Relaxed surfaces of Na3PtAg2Sn3 (Pnma)

Miller indices refer to the conventional cell with roughly a = 7.5 Å, b = 14.0 Å, c = 8.0 Å. A slab's termination, or an adsorbate's site, needn't be the most stable one. Unless it was free, the lattice is the bulk crystal's, which may come from another functional.

A (010) slab (8 Ag, 12 Na, 4 Pt and 12 Sn atoms), relaxed in r2SCAN:
36
Lattice="7.5001 0 0 0 8.1928 0 0 0 26.0551" pbc="T T F"
Sn 0.965 4.391 7.412
Sn 4.715 7.898 7.412
Na 0.097 1.24 7.462
Na 3.847 2.856 7.462
Ag 5.92 5.462 7.586
Ag 2.17 6.827 7.586
Sn 2.587 0.582 9.625
Pt 5.266 1.077 9.602
Pt 1.516 3.02 9.602
Sn 6.337 3.515 9.625
Na 3.581 5.404 9.72
Na 7.331 6.885 9.72
Na 0.124 1.409 11.843
Na 3.874 2.687 11.843
Sn 1.173 4.501 11.796
Sn 4.923 7.788 11.796
Ag 5.925 5.205 11.912
Ag 2.175 7.084 11.912
Ag 5.325 1.109 14.143
Ag 1.575 2.988 14.143
Na 3.626 5.506 14.212
Na 7.376 6.783 14.212
Sn 2.577 0.405 14.259
Sn 6.327 3.692 14.259
Na 0.169 1.308 16.335
Na 3.919 2.788 16.335
Sn 1.163 4.678 16.43
Sn 4.913 7.611 16.43
Pt 5.984 5.173 16.453
Pt 2.234 7.116 16.453
Ag 5.33 1.366 18.47
Ag 1.58 2.73 18.47
Sn 2.785 0.294 18.643
Sn 6.535 3.802 18.643
Na 3.653 5.337 18.593
Na 7.403 6.953 18.593
